Relaxed surfaces of Sc2Ge2O7 (C2/m)

Miller indices refer to the conventional cell with roughly a = 6.6 Å, b = 8.7 Å, c = 4.9 Å, beta = 102.3°. A slab's termination, or an adsorbate's site, needn't be the most stable one. Unless it was free, the lattice is the bulk crystal's, which may come from another functional.

A (110) slab with F added as an adsorbate (1 F, 8 Ge, 28 O and 8 Sc atoms, net moment 1 μB), relaxed in r2SCAN with the first 28 atoms held:
45
Lattice="-4.1997 5.4015 0 -5.6419 -5.4015 0 0 0 24.3189" pbc="T T F"
O -7.584 2.006 6.158
O -2.664 2.006 6.158
O -5.768 -0.534 6.474
O -0.847 -0.534 6.474
Sc -4.835 -2.253 6.938
Sc -4.114 3.148 6.938
Ge -6.612 0.869 7.06
Ge -1.692 0.869 7.06
O -6.141 -3.487 7.906
O -5.42 1.914 7.906
O -7.764 0.369 8.294
O -2.844 0.369 8.294
O -4.194 -2.038 8.818
O -3.473 3.364 8.818
Ge -8.144 -0.768 9.542
Ge -3.223 -0.768 9.542
Sc -5.611 -3.255 9.932
Sc -4.89 2.146 9.932
O -6.737 -1.465 10.299
O -1.816 -1.465 10.299
O -9.127 0.248 10.58
O -4.206 0.248 10.58
O -6.357 1.351 11.239
O -1.436 1.351 11.239
O -4.547 -2.338 11.52
O -3.826 3.064 11.52
Sc -5.673 -0.547 11.887
Sc -0.752 -0.547 11.887
Ge -7.322 2.382 12.325
Ge -2.41 2.383 12.27
O -7.094 -1.722 13
O -2.15 -1.757 13.052
O -7.86 1.294 13.607
O -2.728 1.308 13.592
O -5.136 -0.198 13.849
O -4.385 5.127 13.8
Sc -6.369 -1.432 14.81
Ge -3.945 0.816 14.763
Ge -4.91 -4.599 14.852
Sc -5.668 3.991 15.013
O -5.588 -3.092 15.354
O -4.792 2.203 15.351
O -7.652 0.037 15.627
O -3.095 -0.396 15.663
F -4.393 5.167 16.22

A (110) slab with F added as an adsorbate (1 F, 8 Ge, 28 O and 8 Sc atoms, net moment 1 μB), relaxed in r2SCAN with the first 28 atoms held:
45
Lattice="-4.1997 5.4015 0 -5.6419 -5.4015 0 0 0 24.3189" pbc="T T F"
O -7.584 2.006 6.158
O -2.664 2.006 6.158
O -5.768 -0.534 6.474
O -0.847 -0.534 6.474
Sc -4.835 -2.253 6.938
Sc -4.114 3.148 6.938
Ge -6.612 0.869 7.06
Ge -1.692 0.869 7.06
O -6.141 -3.487 7.906
O -5.42 1.914 7.906
O -7.764 0.369 8.294
O -2.844 0.369 8.294
O -4.194 -2.038 8.818
O -3.473 3.364 8.818
Ge -8.144 -0.768 9.542
Ge -3.223 -0.768 9.542
Sc -5.611 -3.255 9.932
Sc -4.89 2.146 9.932
O -6.737 -1.465 10.299
O -1.816 -1.465 10.299
O -9.127 0.248 10.58
O -4.206 0.248 10.58
O -6.357 1.351 11.239
O -1.436 1.351 11.239
O -4.547 -2.338 11.52
O -3.826 3.064 11.52
Sc -5.673 -0.547 11.887
Sc -0.752 -0.547 11.887
Ge -7.371 2.324 12.275
Ge -2.396 2.397 12.277
O -6.944 -1.84 13.029
O -2.263 -1.774 12.996
O -7.878 1.045 13.346
O -2.836 1.352 13.57
O -5.134 -0.178 13.89
O -4.479 4.886 13.957
Ge -8.771 0.361 14.677
Ge -4.037 0.948 14.795
Sc -6.112 -1.664 14.858
Sc -1.926 -1.541 14.951
F -4.03 -2.22 15.271
O -5.592 -3.742 15.423
O -5.012 2.252 15.379
O -7.659 -0.621 15.568
O -2.972 -0.004 15.789

A (110) slab with F added as an adsorbate (1 F, 8 Ge, 28 O and 8 Sc atoms, net moment 1 μB), relaxed in r2SCAN with the first 28 atoms held:
45
Lattice="-4.1997 5.4015 0 -5.6419 -5.4015 0 0 0 24.3189" pbc="T T F"
O -7.584 2.006 6.158
O -2.664 2.006 6.158
O -5.768 -0.534 6.474
O -0.847 -0.534 6.474
Sc -4.835 -2.253 6.938
Sc -4.114 3.148 6.938
Ge -6.612 0.869 7.06
Ge -1.692 0.869 7.06
O -6.141 -3.487 7.906
O -5.42 1.914 7.906
O -7.764 0.369 8.294
O -2.844 0.369 8.294
O -4.194 -2.038 8.818
O -3.473 3.364 8.818
Ge -8.144 -0.768 9.542
Ge -3.223 -0.768 9.542
Sc -5.611 -3.255 9.932
Sc -4.89 2.146 9.932
O -6.737 -1.465 10.299
O -1.816 -1.465 10.299
O -9.127 0.248 10.58
O -4.206 0.248 10.58
O -6.357 1.351 11.239
O -1.436 1.351 11.239
O -4.547 -2.338 11.52
O -3.826 3.064 11.52
Sc -5.673 -0.547 11.887
Sc -0.752 -0.547 11.887
Ge -7.375 2.315 12.288
Ge -2.428 2.34 12.279
O -7.121 -1.776 12.996
O -2.168 -1.874 13.058
O -8.081 1.054 13.258
O -2.773 1.059 13.402
O -5.204 -0.238 13.947
O -0.325 -0.286 14.142
Ge -3.885 0.724 14.744
Sc -6.547 -1.476 14.871
Ge -8.802 0.976 14.871
Sc -5.938 3.606 15.034
O -5.774 -3.23 15.323
O -4.51 2.224 15.312
F -7.351 2.174 15.482
O -8.068 -0.408 15.64
O -2.977 -0.373 15.714

A (110) slab (8 Ge, 28 O and 8 Sc atoms), relaxed in r2SCAN with the first 28 atoms held:
44
Lattice="-4.1997 5.4015 0 -5.6419 -5.4015 0 0 0 24.3189" pbc="T T F"
O -7.584 2.006 6.158
O -2.664 2.006 6.158
O -5.768 -0.534 6.474
O -0.847 -0.534 6.474
Sc -4.835 -2.253 6.938
Sc -4.114 3.148 6.938
Ge -6.612 0.869 7.06
Ge -1.692 0.869 7.06
O -6.141 -3.487 7.906
O -5.42 1.914 7.906
O -7.764 0.369 8.294
O -2.844 0.369 8.294
O -4.194 -2.038 8.818
O -3.473 3.364 8.818
Ge -8.144 -0.768 9.542
Ge -3.223 -0.768 9.542
Sc -5.611 -3.255 9.932
Sc -4.89 2.146 9.932
O -6.737 -1.465 10.299
O -1.816 -1.465 10.299
O -9.127 0.248 10.58
O -4.206 0.248 10.58
O -6.357 1.351 11.239
O -1.436 1.351 11.239
O -4.547 -2.338 11.52
O -3.826 3.064 11.52
Sc -5.673 -0.547 11.887
Sc -0.752 -0.547 11.887
Ge -7.339 2.367 12.277
Ge -2.418 2.368 12.277
O -7.09 -1.762 13.001
O -2.17 -1.763 13.001
O -7.719 1.238 13.531
O -2.797 1.234 13.527
O -5.142 -0.313 13.913
O -4.423 5.087 13.914
Ge -8.874 0.731 14.76
Ge -3.951 0.733 14.759
Sc -6.449 -1.547 14.882
Sc -5.73 3.854 14.881
O -5.519 -3.268 15.348
O -4.795 2.137 15.345
O -7.9 -0.406 15.66
O -2.98 -0.404 15.662

A (110) slab (8 Ge, 28 O and 8 Sc atoms), relaxed in HSE06+D4 with the first 28 atoms held:
44
Lattice="-4.1997 5.4015 0 -5.6419 -5.4015 0 0 0 24.3189" pbc="T T F"
O -7.584 2.006 6.158
O -2.664 2.006 6.158
O -5.768 -0.534 6.474
O -0.847 -0.534 6.474
Sc -4.835 -2.253 6.938
Sc -4.114 3.148 6.938
Ge -6.612 0.869 7.06
Ge -1.692 0.869 7.06
O -6.141 -3.487 7.906
O -5.42 1.914 7.906
O -7.764 0.369 8.294
O -2.844 0.369 8.294
O -4.194 -2.038 8.818
O -3.473 3.364 8.818
Ge -8.144 -0.768 9.542
Ge -3.223 -0.768 9.542
Sc -5.611 -3.255 9.932
Sc -4.89 2.146 9.932
O -6.737 -1.465 10.299
O -1.816 -1.465 10.299
O -9.127 0.248 10.58
O -4.206 0.248 10.58
O -6.357 1.351 11.239
O -1.436 1.351 11.239
O -4.547 -2.338 11.52
O -3.826 3.064 11.52
Sc -5.673 -0.547 11.887
Sc -0.752 -0.547 11.887
Ge -7.337 2.372 12.263
Ge -2.416 2.372 12.263
O -7.086 -1.765 12.985
O -2.165 -1.765 12.985
O -7.722 1.237 13.505
O -2.802 1.237 13.505
O -5.145 -0.317 13.898
O -4.423 5.085 13.898
Ge -8.872 0.732 14.73
Ge -3.951 0.732 14.73
Sc -6.449 -1.551 14.855
Sc -5.728 3.851 14.855
O -5.516 -3.266 15.309
O -4.795 2.136 15.309
O -7.897 -0.405 15.623
O -2.976 -0.405 15.623

A (110) slab with F added as an adsorbate (1 F, 8 Ge, 28 O and 8 Sc atoms, net moment 1 μB), relaxed in HSE06+D4 with the first 28 atoms held:
45
Lattice="-4.1997 5.4015 0 -5.6419 -5.4015 0 0 0 24.3189" pbc="T T F"
O -7.584 2.006 6.158
O -2.664 2.006 6.158
O -5.768 -0.534 6.474
O -0.847 -0.534 6.474
Sc -4.835 -2.253 6.938
Sc -4.114 3.148 6.938
Ge -6.612 0.869 7.06
Ge -1.692 0.869 7.06
O -6.141 -3.487 7.906
O -5.42 1.914 7.906
O -7.764 0.369 8.294
O -2.844 0.369 8.294
O -4.194 -2.038 8.818
O -3.473 3.364 8.818
Ge -8.144 -0.768 9.542
Ge -3.223 -0.768 9.542
Sc -5.611 -3.255 9.932
Sc -4.89 2.146 9.932
O -6.737 -1.465 10.299
O -1.816 -1.465 10.299
O -9.127 0.248 10.58
O -4.206 0.248 10.58
O -6.357 1.351 11.239
O -1.436 1.351 11.239
O -4.547 -2.338 11.52
O -3.826 3.064 11.52
Sc -5.673 -0.547 11.887
Sc -0.752 -0.547 11.887
Ge -7.324 2.38 12.316
Ge -2.408 2.387 12.253
O -2.143 -1.763 13.037
O -7.09 -1.726 12.99
O -7.836 1.295 13.599
O -2.731 1.314 13.57
O -5.136 -0.206 13.839
O -4.372 5.121 13.778
Ge -3.937 0.811 14.737
Ge -4.9 -4.59 14.803
Sc -6.353 -1.449 14.778
Sc -5.657 3.985 14.98
O -5.582 -3.095 15.317
O -4.783 2.199 15.318
O -3.078 -0.401 15.622
O -7.636 0.042 15.617
F -4.36 5.166 16.176

A (110) slab (4 Ge, 14 O and 4 Sc atoms), relaxed in r2SCAN+rVV10:
22
Lattice="4.9089 0 0 0.7131 5.386 0 0 0 24.3037" pbc="T T F"
O 2.243 2.008 7.403
O 4.764 4.856 7.73
Sc 0.797 3.146 8.19
Ge 3.208 0.874 8.312
O 4.402 1.913 9.156
O 2.052 0.383 9.547
O 1.446 3.35 10.066
Ge 2.413 4.619 10.793
Sc 4.945 2.131 11.173
O 3.824 3.921 11.538
O 0.726 0.244 11.842
O 3.47 1.338 12.462
O 1.085 3.047 12.766
Sc 4.872 4.837 13.13
Ge 2.496 2.349 13.511
O 3.463 3.618 14.237
O 2.143 1.2 14.757
O 5.416 5.055 15.147
Ge 0.988 0.708 15.992
Sc 4.112 3.822 16.114
O 5.054 2.113 16.573
O 2.666 4.961 16.901

A (111) slab (8 Ge, 28 O and 8 Sc atoms), relaxed in r2SCAN+rVV10:
44
Lattice="5.433 0 0 0.8306 7.7411 0 0 0 26.9159" pbc="T T F"
O 3.832 1.047 7.532
O 3.726 4.426 7.945
O 1.185 6.003 7.907
Sc 4.883 2.81 8.212
Ge 5.662 7.446 8.273
O 1.337 3.277 8.72
O 0.56 0.891 8.765
Ge 2.238 4.796 8.772
Sc 2.413 1.198 9.238
O 4.374 7.098 9.395
O 3.836 2.52 9.911
O 2.463 5.227 10.49
O 2.12 0.545 11.177
Sc 4.099 6.442 11.261
Ge 4.192 3.067 11.522
O 5.072 4.581 11.485
O 5.904 6.908 12.124
O 5.34 1.991 12.203
Ge 0.788 0.479 12.318
Sc 1.477 4.885 12.355
O 2.826 3.208 12.583
O 2.837 6.382 12.938
O 1.308 0.887 13.978
O 1.318 4.061 14.333
Sc 2.668 2.384 14.561
Ge 3.357 6.79 14.598
O 4.237 5.277 14.713
O 3.674 0.361 14.792
O 4.506 2.687 15.431
Ge 5.386 4.201 15.394
Sc 5.478 0.827 15.655
O 2.025 6.724 15.739
O 1.681 2.042 16.426
O 5.741 4.748 17.005
O 5.203 0.17 17.521
Sc 1.731 6.07 17.678
Ge 1.906 2.472 18.144
O 2.807 3.991 18.196
O 3.584 6.377 18.151
Ge 4.746 7.563 18.643
Sc 4.695 4.458 18.704
O 2.96 1.266 19.009
O 0.419 2.842 18.971
O 5.745 6.221 19.384

A (20-1) slab (16 Ge, 56 O and 16 Sc atoms), relaxed in r2SCAN+rVV10 with the first 34 atoms held:
88
Lattice="6.8274 0 0 -2.6608 13.3931 0 0 0 26.8089" pbc="T T F"
O 4.768 1.691 11.63
O 3.437 8.387 11.63
Ge 3.412 2.804 11.706
Ge 2.082 9.5 11.706
Sc -0.011 2.152 11.916
Sc 3.384 6.288 11.916
Sc -1.341 8.849 11.916
Sc 2.053 12.985 11.916
Ge -0.039 5.637 12.126
Ge -1.37 12.333 12.126
O 6.763 0.053 12.202
O 5.432 6.75 12.202
O -0.364 4.024 12.726
O 1.479 6.27 12.726
O -1.695 10.721 12.726
O 0.149 12.966 12.726
O 3.195 2.982 13.404
O 1.864 9.679 13.404
O -0.074 1.94 14.083
O 3.58 6.391 14.083
O -1.404 8.636 14.083
O 2.25 13.087 14.083
O -0.373 5.911 14.607
O -1.704 12.607 14.607
Ge 6.429 0.327 14.683
Ge 5.098 7.024 14.683
Sc -0.427 3.812 14.893
Sc 1.675 6.373 14.893
Sc -1.757 10.508 14.893
Sc 0.345 13.069 14.893
Ge 2.977 3.16 15.103
Ge 1.647 9.857 15.103
O 1.622 4.273 15.179
O 0.291 10.97 15.179
O 5.287 0.137 7.635
O 5.566 4.827 8.294
O 0.552 7.029 8.296
O 4.301 11.273 8.328
O 1.871 0.252 8.352
O 1.699 4.228 8.403
O 0.386 10.894 8.367
Ge 0.338 5.357 8.748
Sc 2.412 11.736 8.678
Ge -1.011 11.97 8.772
O 2.437 9.21 8.939
Ge 5.048 1.218 8.962
Sc 1.631 2.054 8.975
O 3.767 2.481 8.961
Sc 3.773 4.55 8.982
Sc 0.39 8.856 8.971
Ge 3.666 8.217 9.547
O -0.306 1.977 9.648
O 3.409 6.527 9.738
O -1.547 8.739 9.756
O 1.843 13.235 9.959
O 0.439 5.269 10.504
O -0.922 11.827 10.524
O 1.887 2.228 11.064
O 3.737 4.416 11.086
O 0.605 8.786 11.084
O 2.438 11.056 11.056
O 4.454 3.874 15.725
O 1.322 8.245 15.723
O 3.172 10.432 15.745
O 2.622 1.604 15.753
O 5.981 0.833 16.285
O 4.62 7.391 16.304
O 0.555 12.818 16.85
O -0.221 3.922 17.053
O 1.65 6.134 17.071
O -1.463 10.683 17.161
Ge 1.393 4.444 17.262
Sc 4.669 3.805 17.838
Sc 1.286 8.111 17.827
O 1.292 10.179 17.848
Sc 3.428 10.607 17.833
Ge 0.011 11.443 17.847
O 2.622 3.451 17.87
Ge 6.07 0.69 18.037
Sc 2.647 0.925 18.131
Ge 4.721 7.304 18.061
O 4.673 1.767 18.442
O 3.36 8.433 18.406
O 0.758 1.387 18.481
O 4.507 5.632 18.513
O -0.507 7.834 18.515
O 3.188 12.408 18.457
O -0.228 12.524 19.174

A (110) slab (6 Ge, 21 O and 6 Sc atoms), relaxed in r2SCAN+rVV10 with the first 17 atoms held:
33
Lattice="4.9089 0 0 0.7131 5.386 0 0 0 29.4521" pbc="T T F"
Sc 4.909 2.152 11.167
O 0.67 0.259 11.671
O 3.709 3.814 11.705
O 3.526 1.323 12.632
O 1.2 3.154 12.598
Sc 4.909 4.816 13.136
Ge 2.548 2.486 13.503
O 3.526 3.66 14.359
O 1.741 1.582 14.726
O 0.67 4.891 15.093
Ge 0.935 0.678 15.949
Sc 4.196 3.734 16.316
O 4.866 1.841 16.82
O 2.283 0.01 16.854
O 5.395 4.736 17.747
O 2.813 2.905 17.781
Sc 3.483 1.013 18.285
O 2.306 1.871 7.383
O 4.903 4.79 7.64
Sc 0.868 3.049 8.123
Ge 3.319 0.767 8.275
O 4.465 1.86 9.122
O 2.289 0.222 9.577
O 1.453 3.296 10.003
Ge 2.396 4.543 10.788
Ge 1.8 4.007 18.664
O 2.743 5.254 19.449
O 1.194 2.942 19.875
O 3.926 1.304 20.33
Ge 5.072 2.397 21.177
Sc 2.615 0.115 21.329
O 4.202 3.761 21.812
O 1.176 1.294 22.069
